Relaxed structures: R-3m PtCoO2(0001) on Fm-3m Li2Te(111)

19 cells of PtCoO2(0001) on 7 of Li2Te(111), with [17-80] along [2-31]; the film is strained by −1.1% and −1.1% in the plane and +0.6% along its normal. The learned potential PET-MAD placed the film on the substrate, for up to three pairs of terminations. DFT then relaxed up to 6 Å on each side of the interface, with the rest of the substrate held and the rest of the film rigid, and the same atoms of each slab alone.

The interface (38 Co, 70 Li, 76 O, 38 Pt and 35 Te atoms), relaxed in r2SCAN+rVV10:
257
Lattice="-2.2925 11.9119 0 -9.1698 -7.9413 0 0 0 40.96" pbc="T T F"
Li -9.163 -2.644 6.529
Li -4.578 -2.644 6.529
Li -6.871 1.326 6.529
Li -2.286 1.327 6.529
Li -9.163 5.297 6.529
Li -4.578 5.297 6.529
Li -2.286 9.268 6.529
Te -9.165 -5.293 7.197
Te -6.872 -1.322 7.197
Te -2.288 -1.322 7.197
Te -9.165 2.649 7.197
Te -4.58 2.649 7.197
Te -6.872 6.619 7.197
Te -2.288 6.619 7.197
Li -6.87 -3.966 8.162
Li -9.162 0.005 8.162
Li -4.577 0.005 8.162
Li -11.455 3.975 8.162
Li -6.87 3.975 8.162
Li -2.285 3.975 8.162
Li -4.577 7.946 8.162
Li -9.171 -5.295 10.008
Li -6.878 -1.324 10.008
Li -2.293 -1.324 10.008
Li -9.171 2.646 10.008
Li -4.586 2.646 10.008
Li -6.878 6.617 10.008
Li -2.293 6.617 10.008
Te -6.877 -3.971 10.946
Te -9.17 0 10.946
Te -4.585 0 10.946
Te 0 0 10.946
Te -6.877 3.971 10.946
Te -2.292 3.971 10.946
Te -4.585 7.941 10.946
Li -9.17 -2.647 11.882
Li -4.585 -2.647 11.882
Li -6.877 1.323 11.882
Li -2.292 1.323 11.882
Li -9.17 5.294 11.882
Li -4.585 5.294 11.882
Li -2.292 9.265 11.882
Li -6.877 -3.971 13.754
Li -9.17 0 13.754
Li -4.585 0 13.754
Li 0 0 13.754
Li -6.877 3.971 13.754
Li -2.292 3.971 13.754
Li -4.585 7.941 13.754
Te -9.17 -2.647 14.69
Te -4.585 -2.647 14.69
Te -6.877 1.323 14.69
Te -2.292 1.323 14.69
Te -9.17 5.294 14.69
Te -4.585 5.294 14.69
Te -2.292 9.265 14.69
Li -9.17 -5.294 15.625
Li -6.877 -1.324 15.625
Li -2.292 -1.324 15.625
Li -9.17 2.647 15.625
Li -4.585 2.647 15.625
Li -6.877 6.618 15.625
Li -2.292 6.618 15.625
Li -9.17 -2.647 17.497
Li -4.585 -2.647 17.497
Li -6.877 1.323 17.497
Li -2.292 1.323 17.497
Li -9.17 5.294 17.497
Li -4.585 5.294 17.497
Li -2.292 9.265 17.497
Te -9.141 -5.296 18.422
Te -6.894 -1.337 18.434
Te -2.311 -1.348 18.42
Te -9.15 2.639 18.435
Te -4.598 2.675 18.422
Te -2.297 6.641 18.442
Te -6.879 6.618 18.487
Li -4.601 0.029 19.187
Li -2.263 3.971 19.187
Li -2.31 11.885 19.183
Li -9.168 -0.001 19.337
Li -6.841 -3.992 19.366
Li -6.88 4.012 19.365
Li -4.624 7.92 19.368
Li -6.823 -1.256 21.246
Li -9.16 -5.271 21.315
Li -2.286 -1.354 21.311
Li -4.623 2.649 21.317
Li -9.258 2.656 21.251
Li -2.269 6.538 21.268
Te -4.552 0.038 21.926
Te -0.057 0.002 21.919
Te -2.285 3.919 21.923
Li -2.292 1.321 22.062
Te -9.163 -0.004 22.233
Te -6.957 -3.761 22.308
Te -7.033 3.808 22.307
Te -4.383 7.902 22.312
Li -4.338 -2.537 22.519
Li -4.632 5.016 22.52
Li -9.41 5.467 22.522
Li -6.889 6.62 22.534
Li -9.43 -2.639 22.607
Li -6.758 1.105 22.606
Li -2.16 9.47 22.601
Pt -8.855 -5.773 24.396
Pt -2.894 -1.364 24.399
Pt -2.302 1.331 24.44
Pt -4.364 3.181 24.396
Pt -6.184 -4.933 24.549
Pt -5.598 -2.19 24.533
Pt -10.254 -1.166 24.506
Pt -7.65 -0.333 24.514
Pt -4.906 0.455 24.481
Pt -9.659 1.515 24.509
Pt -1.77 4.019 24.481
Pt -9.065 4.207 24.535
Pt -6.412 5.072 24.547
Pt -3.705 5.938 24.532
Pt -5.784 7.812 24.55
Pt -2.534 11.42 24.479
Pt -8.149 -3.112 24.579
Pt -7.005 2.447 24.578
Pt -3.22 8.618 24.578
O -6.16 -4.965 26.636
O -8.235 -3.062 26.64
O -10.284 -1.194 26.63
O -7.597 -0.352 26.628
O -4.95 0.497 26.596
O -9.668 1.552 26.633
O -7.004 2.354 26.643
O -1.703 4.033 26.595
O -6.392 5.105 26.637
O -5.826 7.809 26.635
O -3.139 8.656 26.641
O -2.556 11.362 26.595
O -8.828 -5.783 26.652
O -5.558 -2.22 26.665
O -2.908 -1.383 26.652
O -2.307 1.325 26.684
O -4.352 3.203 26.655
O -9.07 4.254 26.666
O -3.75 5.914 26.666
Co -7.264 -6.132 27.617
Co -9.31 -4.256 27.605
Co -6.647 -3.408 27.61
Co -3.993 -2.563 27.617
Co -8.705 -1.531 27.604
Co -6.039 -0.69 27.606
Co -3.387 0.146 27.613
Co -10.75 0.354 27.605
Co -0.743 0.979 27.612
Co -8.094 1.183 27.606
Co -5.432 2.022 27.607
Co -2.787 2.853 27.613
Co -10.156 3.071 27.607
Co -7.497 3.904 27.611
Co -4.83 4.732 27.619
Co -2.184 5.567 27.607
Co -6.89 6.62 27.615
Co -4.234 7.453 27.61
Co -3.637 10.183 27.606
O -7.741 -4.592 28.594
O -5.086 -3.761 28.596
O -9.786 -2.714 28.592
O -7.131 -1.875 28.591
O -4.481 -1.041 28.598
O -1.827 -0.21 28.599
O -9.183 0.001 28.588
O -6.528 0.837 28.592
O -3.875 1.68 28.599
O -1.215 2.508 28.599
O -8.583 2.717 28.592
O -5.926 3.548 28.595
O -3.267 4.392 28.599
O -10.632 4.596 28.598
O -7.972 5.432 28.597
O -5.321 6.279 28.597
O -2.665 7.106 28.591
O -4.713 8.992 28.594
O -2.064 9.825 28.592
Pt -7.733 -4.592 30.601
Pt -5.079 -3.756 30.601
Pt -9.784 -2.711 30.601
Pt -7.13 -1.876 30.601
Pt -4.475 -1.04 30.601
Pt -1.821 -0.204 30.601
Pt -9.181 0.005 30.601
Pt -6.526 0.841 30.601
Pt -3.872 1.677 30.601
Pt -1.218 2.513 30.601
Pt -8.578 2.722 30.601
Pt -5.923 3.558 30.601
Pt -3.269 4.394 30.601
Pt -10.629 4.603 30.601
Pt -7.974 5.439 30.601
Pt -5.32 6.275 30.601
Pt -2.665 7.111 30.601
Pt -4.717 8.991 30.601
Pt -2.062 9.827 30.601
O -7.729 -4.586 32.569
O -5.075 -3.75 32.569
O -9.781 -2.706 32.569
O -7.126 -1.87 32.569
O -4.472 -1.034 32.569
O -1.817 -0.198 32.569
O -9.177 0.011 32.569
O -6.523 0.847 32.569
O -3.869 1.683 32.569
O -1.214 2.519 32.569
O -8.574 2.728 32.569
O -5.92 3.564 32.569
O -3.265 4.4 32.569
O -10.625 4.609 32.569
O -7.971 5.445 32.569
O -5.316 6.281 32.569
O -2.662 7.117 32.569
O -4.713 8.997 32.569
O -2.059 9.833 32.569
Co -8.816 -5.771 33.582
Co -6.161 -4.935 33.582
Co -8.212 -3.054 33.582
Co -5.558 -2.218 33.582
Co -2.903 -1.382 33.582
Co -10.263 -1.173 33.582
Co -7.609 -0.337 33.582
Co -4.955 0.499 33.582
Co -2.3 1.335 33.582
Co -9.66 1.544 33.582
Co -7.006 2.38 33.582
Co -4.351 3.216 33.582
Co -1.697 4.051 33.582
Co -9.057 4.261 33.582
Co -6.402 5.096 33.582
Co -3.748 5.932 33.582
Co -5.799 7.813 33.582
Co -3.145 8.649 33.582
Co -2.541 11.366 33.582
O -7.247 -6.118 34.467
O -9.298 -4.237 34.467
O -6.643 -3.401 34.467
O -3.989 -2.565 34.467
O -8.694 -1.52 34.467
O -6.04 -0.685 34.467
O -3.386 0.151 34.467
O -10.746 0.36 34.467
O -0.731 0.987 34.467
O -8.091 1.196 34.467
O -5.437 2.032 34.467
O -2.782 2.868 34.467
O -10.142 3.077 34.467
O -7.488 3.913 34.467
O -4.833 4.749 34.467
O -2.179 5.585 34.467
O -6.885 6.63 34.467
O -4.23 7.466 34.467
O -3.627 10.182 34.467

The strained slab of R-3m PtCoO2(0001) alone (38 Co, 76 O and 38 Pt atoms), relaxed in r2SCAN+rVV10:
152
Lattice="-2.2925 11.9119 0 -9.1698 -7.9413 0 0 0 23.04" pbc="T T F"
Pt -8.833 -5.775 6.577
Pt -6.178 -4.939 6.577
Pt -8.229 -3.058 6.577
Pt -5.575 -2.222 6.577
Pt -2.921 -1.386 6.577
Pt -10.28 -1.177 6.577
Pt -7.626 -0.341 6.577
Pt -4.972 0.494 6.577
Pt -2.317 1.33 6.577
Pt -9.677 1.539 6.577
Pt -7.023 2.375 6.577
Pt -4.368 3.211 6.577
Pt -1.714 4.047 6.577
Pt -9.074 4.256 6.577
Pt -6.42 5.092 6.577
Pt -3.765 5.928 6.577
Pt -5.816 7.809 6.577
Pt -3.162 8.645 6.577
Pt -2.559 11.361 6.577
O -8.825 -5.781 8.646
O -6.171 -4.945 8.646
O -8.222 -3.064 8.646
O -5.567 -2.228 8.646
O -2.913 -1.392 8.646
O -10.273 -1.183 8.646
O -7.618 -0.348 8.646
O -4.964 0.488 8.646
O -2.31 1.324 8.646
O -9.67 1.534 8.646
O -7.015 2.369 8.646
O -4.361 3.206 8.646
O -1.706 4.041 8.646
O -9.066 4.25 8.646
O -6.412 5.086 8.646
O -3.757 5.922 8.646
O -5.809 7.803 8.646
O -3.154 8.639 8.646
O -2.551 11.356 8.646
Co -7.256 -6.129 9.623
Co -9.307 -4.248 9.622
Co -6.653 -3.413 9.622
Co -3.998 -2.576 9.622
Co -8.704 -1.532 9.623
Co -6.05 -0.696 9.623
Co -3.395 0.14 9.623
Co -10.755 0.349 9.622
Co -0.741 0.976 9.623
Co -8.101 1.185 9.622
Co -5.446 2.021 9.622
Co -2.792 2.857 9.622
Co -10.152 3.066 9.622
Co -7.497 3.902 9.622
Co -4.843 4.738 9.623
Co -2.189 5.574 9.622
Co -6.894 6.619 9.622
Co -4.24 7.455 9.622
Co -3.637 10.171 9.622
O -7.739 -4.597 10.609
O -5.085 -3.761 10.609
O -9.79 -2.716 10.609
O -7.136 -1.88 10.609
O -4.481 -1.044 10.609
O -1.827 -0.208 10.609
O -9.187 0.001 10.609
O -6.533 0.837 10.609
O -3.878 1.673 10.609
O -1.224 2.509 10.609
O -8.584 2.717 10.609
O -5.929 3.553 10.609
O -3.275 4.389 10.609
O -10.635 4.598 10.609
O -7.981 5.434 10.609
O -5.326 6.27 10.609
O -2.672 7.106 10.609
O -4.723 8.987 10.609
O -2.068 9.823 10.609
Pt -7.738 -4.595 12.615
Pt -5.083 -3.759 12.615
Pt -9.789 -2.714 12.615
Pt -7.134 -1.878 12.615
Pt -4.48 -1.042 12.615
Pt -1.825 -0.206 12.615
Pt -9.185 0.003 12.615
Pt -6.531 0.839 12.615
Pt -3.877 1.675 12.615
Pt -1.222 2.511 12.615
Pt -8.582 2.72 12.615
Pt -5.928 3.555 12.615
Pt -3.273 4.391 12.615
Pt -10.633 4.6 12.615
Pt -7.979 5.436 12.615
Pt -5.324 6.272 12.615
Pt -2.67 7.108 12.615
Pt -4.721 8.989 12.615
Pt -2.067 9.825 12.615
O -7.734 -4.589 14.584
O -5.08 -3.753 14.584
O -9.785 -2.708 14.584
O -7.131 -1.872 14.584
O -4.476 -1.036 14.584
O -1.822 -0.2 14.584
O -9.182 0.009 14.584
O -6.527 0.845 14.584
O -3.873 1.681 14.584
O -1.219 2.517 14.584
O -8.579 2.726 14.584
O -5.924 3.561 14.584
O -3.27 4.397 14.584
O -10.63 4.606 14.584
O -7.975 5.442 14.584
O -5.321 6.278 14.584
O -2.667 7.114 14.584
O -4.718 8.995 14.584
O -2.063 9.831 14.584
Co -8.82 -5.773 15.597
Co -6.166 -4.937 15.597
Co -8.217 -3.056 15.597
Co -5.562 -2.22 15.597
Co -2.908 -1.384 15.597
Co -10.268 -1.175 15.597
Co -7.614 -0.339 15.597
Co -4.959 0.496 15.597
Co -2.305 1.332 15.597
Co -9.665 1.541 15.597
Co -7.01 2.377 15.597
Co -4.356 3.213 15.597
Co -1.702 4.049 15.597
Co -9.061 4.258 15.597
Co -6.407 5.094 15.597
Co -3.753 5.93 15.597
Co -5.804 7.811 15.597
Co -3.149 8.647 15.597
Co -2.546 11.363 15.597
O -7.251 -6.12 16.482
O -9.302 -4.24 16.482
O -6.648 -3.404 16.482
O -3.993 -2.568 16.482
O -8.699 -1.523 16.482
O -6.045 -0.687 16.482
O -3.39 0.149 16.482
O -10.75 0.358 16.482
O -0.736 0.985 16.482
O -8.096 1.194 16.482
O -5.441 2.03 16.482
O -2.787 2.866 16.482
O -10.147 3.075 16.482
O -7.492 3.911 16.482
O -4.838 4.747 16.482
O -2.184 5.582 16.482
O -6.889 6.627 16.482
O -4.235 7.463 16.482
O -3.631 10.18 16.482

The interface (38 Co, 70 Li, 76 O, 38 Pt and 35 Te atoms), relaxed in r2SCAN+rVV10:
257
Lattice="-2.2925 11.9119 0 -9.1698 -7.9413 0 0 0 43.2" pbc="T T F"
Li -9.163 -2.644 7.282
Li -4.578 -2.644 7.282
Li -6.871 1.326 7.282
Li -2.286 1.327 7.282
Li -9.163 5.297 7.282
Li -4.578 5.297 7.282
Li -2.286 9.268 7.282
Te -9.165 -5.293 7.95
Te -6.872 -1.322 7.95
Te -2.288 -1.322 7.95
Te -9.165 2.649 7.95
Te -4.58 2.649 7.95
Te -6.872 6.619 7.95
Te -2.288 6.619 7.95
Li -6.87 -3.966 8.915
Li -9.162 0.005 8.915
Li -4.577 0.005 8.915
Li -11.455 3.975 8.915
Li -6.87 3.975 8.915
Li -2.285 3.975 8.915
Li -4.577 7.946 8.915
Li -9.171 -5.295 10.761
Li -6.878 -1.324 10.761
Li -2.293 -1.324 10.761
Li -9.171 2.646 10.761
Li -4.586 2.646 10.761
Li -6.878 6.617 10.761
Li -2.293 6.617 10.761
Te -6.877 -3.971 11.699
Te -9.17 0 11.699
Te -4.585 0 11.699
Te 0 0 11.699
Te -6.877 3.971 11.699
Te -2.292 3.971 11.699
Te -4.585 7.941 11.699
Li -9.17 -2.647 12.635
Li -4.585 -2.647 12.635
Li -6.877 1.323 12.635
Li -2.292 1.323 12.635
Li -9.17 5.294 12.635
Li -4.585 5.294 12.635
Li -2.292 9.265 12.635
Li -6.877 -3.971 14.507
Li -9.17 0 14.507
Li -4.585 0 14.507
Li 0 0 14.507
Li -6.877 3.971 14.507
Li -2.292 3.971 14.507
Li -4.585 7.941 14.507
Te -9.17 -2.647 15.443
Te -4.585 -2.647 15.443
Te -6.877 1.323 15.443
Te -2.292 1.323 15.443
Te -9.17 5.294 15.443
Te -4.585 5.294 15.443
Te -2.292 9.265 15.443
Li -9.17 -5.294 16.378
Li -6.877 -1.324 16.378
Li -2.292 -1.324 16.378
Li -9.17 2.647 16.378
Li -4.585 2.647 16.378
Li -6.877 6.618 16.378
Li -2.292 6.618 16.378
Li -9.17 -2.647 18.25
Li -4.585 -2.647 18.25
Li -6.877 1.323 18.25
Li -2.292 1.323 18.25
Li -9.17 5.294 18.25
Li -4.585 5.294 18.25
Li -2.292 9.265 18.25
Te -9.164 -5.291 19.183
Te -6.878 -1.323 19.182
Te -2.293 -1.329 19.178
Te -9.172 2.647 19.182
Te -4.591 2.653 19.174
Te -6.88 6.62 19.202
Te -2.295 6.62 19.183
Li -6.879 -3.964 20.109
Li -9.171 -0.001 20.11
Li -4.579 0.006 20.093
Li -0.004 0.004 20.106
Li -6.886 3.967 20.107
Li -2.292 3.966 20.096
Li -4.582 7.935 20.104
Li -9.181 -5.305 22.103
Li -6.888 -1.352 22.069
Li -2.276 -1.312 22.075
Li -9.147 2.622 22.078
Li -4.573 2.614 22.073
Li -6.872 6.596 22.129
Li -2.279 6.633 22.089
Te -4.592 -0.004 22.841
Te -2.301 3.978 22.844
Te -6.889 -3.974 22.911
Te -9.162 -0.003 22.873
Te -6.872 3.948 22.891
Te -4.585 7.954 22.898
Te -2.291 11.909 22.864
Li -4.612 -2.604 24.105
Li -9.148 5.195 24.232
Li -4.533 5.307 24.15
Li -9.235 -2.758 24.434
Li -2.523 9.457 24.442
Li -6.79 1.268 24.45
Li -2.407 1.405 24.587
O -7.376 -6.048 25.901
O -9.431 -4.133 25.903
O -6.774 -3.324 25.937
O -4.128 -2.492 25.896
O -8.84 -1.472 25.903
O -6.18 -0.59 25.915
O -3.501 0.243 25.908
O -0.889 1.069 25.904
O -8.195 1.271 25.906
O -5.598 2.088 25.905
O -2.912 2.919 25.909
O -10.285 3.147 25.923
O -7.636 3.999 25.927
O -4.965 4.829 25.898
O -2.312 5.655 25.919
O -7.022 6.706 25.916
O -4.365 7.534 25.939
O -1.725 8.399 25.901
O -3.734 10.241 25.903
Co -7.259 -1.788 26.847
Co -9.311 0.086 26.843
Co -8.71 2.803 26.847
Co -6.061 3.639 26.849
Co -2.795 7.19 26.849
Co -8.476 -7.228 26.855
Co -7.863 -4.507 26.854
Co -5.21 -3.68 26.859
Co -9.928 -2.627 26.888
Co -4.604 -0.949 26.85
Co -1.944 -0.131 26.863
Co -6.657 0.916 26.901
Co -4.014 1.756 26.863
Co -1.345 2.605 26.863
Co -3.395 4.468 26.857
Co -8.099 5.527 26.865
Co -5.459 6.359 26.858
Co -4.844 9.071 26.853
Co -2.186 9.915 26.893
O -8.946 -5.689 27.857
O -6.298 -4.86 27.863
O -8.344 -2.979 27.86
O -5.685 -2.131 27.852
O -3.035 -1.313 27.855
O -10.4 -1.082 27.86
O -7.758 -0.271 27.863
O -5.082 0.569 27.87
O -2.433 1.41 27.856
O -9.779 1.611 27.86
O -7.141 2.464 27.864
O -4.497 3.291 27.855
O -1.837 4.124 27.869
O -9.202 4.337 27.855
O -6.531 5.172 27.86
O -3.879 5.998 27.854
O -5.937 7.894 27.86
O -3.282 8.723 27.863
O -2.675 11.449 27.869
Pt -8.948 -5.692 29.843
Pt -6.294 -4.858 29.845
Pt -8.343 -2.981 29.844
Pt -5.69 -2.138 29.84
Pt -3.035 -1.309 29.842
Pt -10.399 -1.093 29.845
Pt -7.748 -0.266 29.846
Pt -5.084 0.571 29.848
Pt -2.433 1.41 29.842
Pt -9.787 1.616 29.845
Pt -7.138 2.461 29.846
Pt -4.49 3.289 29.842
Pt -1.834 4.125 29.848
Pt -9.195 4.334 29.842
Pt -6.535 5.172 29.844
Pt -3.879 6.005 29.841
Pt -5.934 7.888 29.844
Pt -3.282 8.723 29.845
Pt -2.674 11.444 29.848
O -8.949 -5.696 31.851
O -6.295 -4.86 31.851
O -8.346 -2.979 31.851
O -5.691 -2.143 31.851
O -3.037 -1.307 31.851
O -10.397 -1.098 31.851
O -7.743 -0.262 31.851
O -5.088 0.574 31.851
O -2.434 1.41 31.851
O -9.794 1.619 31.851
O -7.139 2.454 31.851
O -4.485 3.29 31.851
O -1.831 4.126 31.851
O -9.19 4.335 31.851
O -6.536 5.171 31.851
O -3.882 6.007 31.851
O -5.933 7.888 31.851
O -3.278 8.724 31.851
O -2.675 11.441 31.851
Co -7.382 -6.045 32.828
Co -9.433 -4.164 32.828
Co -6.779 -3.328 32.828
Co -4.124 -2.492 32.828
Co -8.83 -1.447 32.828
Co -6.175 -0.611 32.828
Co -3.521 0.225 32.828
Co -0.866 1.06 32.828
Co -8.226 1.27 32.828
Co -5.572 2.105 32.828
Co -2.917 2.941 32.828
Co -10.277 3.15 32.828
Co -7.623 3.986 32.828
Co -4.969 4.822 32.828
Co -2.314 5.658 32.828
Co -7.02 6.703 32.828
Co -4.365 7.539 32.828
Co -1.711 8.375 32.828
Co -3.762 10.256 32.828
O -8.468 -7.228 33.775
O -7.864 -4.512 33.775
O -5.21 -3.676 33.775
O -9.915 -2.631 33.775
O -7.261 -1.795 33.775
O -4.607 -0.959 33.775
O -1.952 -0.123 33.775
O -9.312 0.086 33.775
O -6.658 0.922 33.775
O -4.003 1.758 33.775
O -1.349 2.594 33.775
O -8.709 2.803 33.775
O -6.054 3.639 33.775
O -3.4 4.475 33.775
O -8.106 5.519 33.775
O -5.451 6.355 33.775
O -2.797 7.191 33.775
O -4.848 9.072 33.775
O -2.194 9.908 33.775
Pt -8.464 -7.204 35.906
Pt -7.861 -4.488 35.906
Pt -5.207 -3.652 35.906
Pt -9.912 -2.607 35.906
Pt -7.258 -1.771 35.906
Pt -4.604 -0.935 35.906
Pt -1.949 -0.099 35.906
Pt -9.309 0.11 35.906
Pt -6.655 0.946 35.906
Pt -4 1.782 35.906
Pt -1.346 2.618 35.906
Pt -8.706 2.827 35.906
Pt -6.051 3.663 35.906
Pt -3.397 4.499 35.906
Pt -8.102 5.543 35.906
Pt -5.448 6.379 35.906
Pt -2.794 7.215 35.906
Pt -4.845 9.096 35.906
Pt -2.19 9.932 35.906

The strained slab of R-3m PtCoO2(0001) alone (38 Co, 76 O and 38 Pt atoms), relaxed in r2SCAN+rVV10:
152
Lattice="-2.2925 11.9119 0 -9.1698 -7.9413 0 0 0 23.04" pbc="T T F"
O -7.381 -6.044 6.523
O -9.432 -4.163 6.523
O -6.777 -3.327 6.523
O -4.123 -2.491 6.523
O -8.828 -1.446 6.523
O -6.174 -0.61 6.523
O -3.52 0.226 6.523
O -0.865 1.062 6.523
O -8.225 1.271 6.523
O -5.571 2.107 6.523
O -2.916 2.942 6.523
O -10.276 3.151 6.523
O -7.622 3.987 6.523
O -4.968 4.823 6.523
O -2.313 5.659 6.523
O -7.019 6.704 6.523
O -4.364 7.54 6.523
O -1.71 8.376 6.523
O -3.761 10.257 6.523
Co -8.467 -7.228 7.42
Co -7.863 -4.511 7.42
Co -5.209 -3.675 7.42
Co -9.914 -2.63 7.42
Co -7.26 -1.794 7.42
Co -4.606 -0.959 7.42
Co -1.951 -0.123 7.42
Co -9.311 0.086 7.42
Co -6.657 0.922 7.42
Co -4.002 1.758 7.42
Co -1.348 2.594 7.42
Co -8.708 2.803 7.42
Co -6.053 3.639 7.42
Co -3.399 4.475 7.42
Co -8.105 5.52 7.42
Co -5.45 6.356 7.42
Co -2.796 7.192 7.42
Co -4.847 9.072 7.42
Co -2.192 9.908 7.42
O -8.949 -5.696 8.44
O -6.295 -4.86 8.44
O -8.346 -2.979 8.44
O -5.692 -2.143 8.44
O -3.037 -1.307 8.44
O -10.397 -1.098 8.44
O -7.743 -0.262 8.44
O -5.088 0.574 8.44
O -2.434 1.41 8.44
O -9.794 1.619 8.44
O -7.139 2.454 8.44
O -4.485 3.29 8.44
O -1.831 4.126 8.44
O -9.191 4.335 8.44
O -6.536 5.171 8.44
O -3.882 6.007 8.44
O -5.933 7.888 8.44
O -3.278 8.724 8.44
O -2.675 11.441 8.44
Pt -8.949 -5.696 10.422
Pt -6.294 -4.86 10.422
Pt -8.345 -2.979 10.422
Pt -5.691 -2.143 10.422
Pt -3.037 -1.307 10.422
Pt -10.397 -1.098 10.422
Pt -7.742 -0.262 10.422
Pt -5.088 0.574 10.422
Pt -2.433 1.41 10.422
Pt -9.793 1.619 10.422
Pt -7.139 2.455 10.422
Pt -4.484 3.29 10.422
Pt -1.83 4.127 10.422
Pt -9.19 4.335 10.422
Pt -6.536 5.171 10.422
Pt -3.881 6.007 10.422
Pt -5.932 7.888 10.422
Pt -3.278 8.724 10.422
Pt -2.675 11.441 10.422
O -8.949 -5.695 12.427
O -6.295 -4.859 12.427
O -8.346 -2.979 12.427
O -5.691 -2.143 12.427
O -3.037 -1.307 12.427
O -10.397 -1.098 12.427
O -7.743 -0.262 12.427
O -5.088 0.574 12.427
O -2.434 1.41 12.427
O -9.794 1.619 12.427
O -7.139 2.455 12.427
O -4.485 3.291 12.427
O -1.831 4.127 12.427
O -9.19 4.336 12.427
O -6.536 5.172 12.427
O -3.882 6.007 12.427
O -5.933 7.888 12.427
O -3.278 8.724 12.427
O -2.675 11.441 12.427
Co -7.382 -6.045 13.404
Co -9.433 -4.164 13.404
Co -6.779 -3.328 13.404
Co -4.124 -2.492 13.404
Co -8.83 -1.447 13.404
Co -6.175 -0.611 13.404
Co -3.521 0.225 13.404
Co -0.866 1.061 13.404
Co -8.226 1.27 13.404
Co -5.572 2.106 13.404
Co -2.917 2.942 13.404
Co -10.277 3.151 13.404
Co -7.623 3.986 13.404
Co -4.969 4.822 13.404
Co -2.314 5.658 13.404
Co -7.02 6.703 13.404
Co -4.365 7.539 13.404
Co -1.711 8.375 13.404
Co -3.762 10.256 13.404
O -8.468 -7.228 14.351
O -7.864 -4.511 14.351
O -5.21 -3.675 14.351
O -9.915 -2.631 14.351
O -7.261 -1.795 14.351
O -4.607 -0.959 14.351
O -1.952 -0.123 14.351
O -9.312 0.086 14.351
O -6.658 0.922 14.351
O -4.003 1.758 14.351
O -1.349 2.594 14.351
O -8.709 2.803 14.351
O -6.054 3.639 14.351
O -3.4 4.475 14.351
O -8.106 5.52 14.351
O -5.451 6.356 14.351
O -2.797 7.192 14.351
O -4.848 9.072 14.351
O -2.194 9.908 14.351
Pt -8.464 -7.204 16.482
Pt -7.861 -4.487 16.482
Pt -5.207 -3.651 16.482
Pt -9.912 -2.607 16.482
Pt -7.258 -1.771 16.482
Pt -4.604 -0.935 16.482
Pt -1.949 -0.099 16.482
Pt -9.309 0.11 16.482
Pt -6.655 0.946 16.482
Pt -4 1.782 16.482
Pt -1.346 2.618 16.482
Pt -8.706 2.827 16.482
Pt -6.051 3.663 16.482
Pt -3.397 4.499 16.482
Pt -8.102 5.544 16.482
Pt -5.448 6.38 16.482
Pt -2.794 7.216 16.482
Pt -4.845 9.096 16.482
Pt -2.19 9.932 16.482
